Relaxed surfaces of CeMgRu (C2/m)

Miller indices refer to the conventional cell with roughly a = 10.8 Å, b = 5.1 Å, c = 5.0 Å, beta = 105.2°. A slab's termination, or an adsorbate's site, needn't be the most stable one. Unless it was free, the lattice is the bulk crystal's, which may come from another functional.

A (100) slab with CO added as an adsorbate (1 C, 8 Ce, 8 Mg, 1 O and 8 Ru atoms), relaxed in RPBE with the first 12 atoms held:
26
Lattice="5.04 5.0334 0 -5.04 5.0334 0 0 0 24.7555" pbc="T T F"
Mg 0 0.237 6.555
Mg 0 5.27 6.555
Ce -2.52 2.796 7.169
Ce 2.52 2.796 7.169
Ru -2.52 4.932 7.74
Ru 2.52 4.932 7.74
Ru 0 1.586 8.979
Ru 0 6.62 8.979
Ce 0 3.72 9.638
Ce 0 8.753 9.638
Mg -2.52 6.284 10.171
Mg 2.52 6.284 10.171
Mg 2.52 3.726 12.048
Mg -2.52 3.89 12.271
Ce -0.06 1.174 12.594
Ce 0.06 6.208 12.594
Ru 0.02 3.273 13.372
Ru -0.02 8.307 13.372
Ru 2.521 4.927 14.55
Ce -2.52 7.243 14.994
Ru -2.52 4.759 15.139
Ce 2.522 7.111 15.129
Mg 0.082 4.691 15.737
Mg -0.082 9.722 15.738
C -2.518 4.756 17.022
O -2.517 4.773 18.209

A (100) slab with CO added as an adsorbate (1 C, 8 Ce, 8 Mg, 1 O and 8 Ru atoms), relaxed in RPBE with the first 12 atoms held:
26
Lattice="5.04 5.0334 0 -5.04 5.0334 0 0 0 24.7555" pbc="T T F"
Mg 0 0.237 6.555
Mg 0 5.27 6.555
Ce -2.52 2.796 7.169
Ce 2.52 2.796 7.169
Ru -2.52 4.932 7.74
Ru 2.52 4.932 7.74
Ru 0 1.586 8.979
Ru 0 6.62 8.979
Ce 0 3.72 9.638
Ce 0 8.753 9.638
Mg -2.52 6.284 10.171
Mg 2.52 6.284 10.171
Mg -2.492 3.778 12.037
Mg 2.492 3.778 12.037
Ce 0 6.287 12.637
Ce 0 1.299 12.712
Ru 0 8.884 13.059
Ru 0 3.53 13.311
Ru -2.467 4.8 14.585
Ru 2.467 4.8 14.585
C 0 7.463 14.684
Ce -2.571 2.651 15.261
Ce 2.571 2.651 15.261
Mg 0 5.313 15.664
Mg 0 9.928 15.709
O 0 7.774 16.064

A (100) slab (8 Ce, 8 Mg and 8 Ru atoms), relaxed in RPBE with the first 12 atoms held:
24
Lattice="5.04 5.0334 0 -5.04 5.0334 0 0 0 24.7555" pbc="T T F"
Mg 0 0.237 6.555
Mg 0 5.27 6.555
Ce -2.52 2.796 7.169
Ce 2.52 2.796 7.169
Ru -2.52 4.932 7.74
Ru 2.52 4.932 7.74
Ru 0 1.586 8.979
Ru 0 6.62 8.979
Ce 0 3.72 9.638
Ce 0 8.753 9.638
Mg -2.52 6.284 10.171
Mg 2.52 6.284 10.171
Mg -2.52 3.769 12.102
Mg 2.52 3.77 12.103
Ce 0.003 1.24 12.669
Ce -0.003 6.273 12.669
Ru -0.001 3.365 13.383
Ru 0.001 8.398 13.383
Ru -2.52 5.065 14.57
Ru 2.52 5.06 14.572
Ce -2.52 7.205 15.121
Ce 2.52 7.203 15.116
Mg -0.001 4.745 15.77
Mg 0.001 9.779 15.77
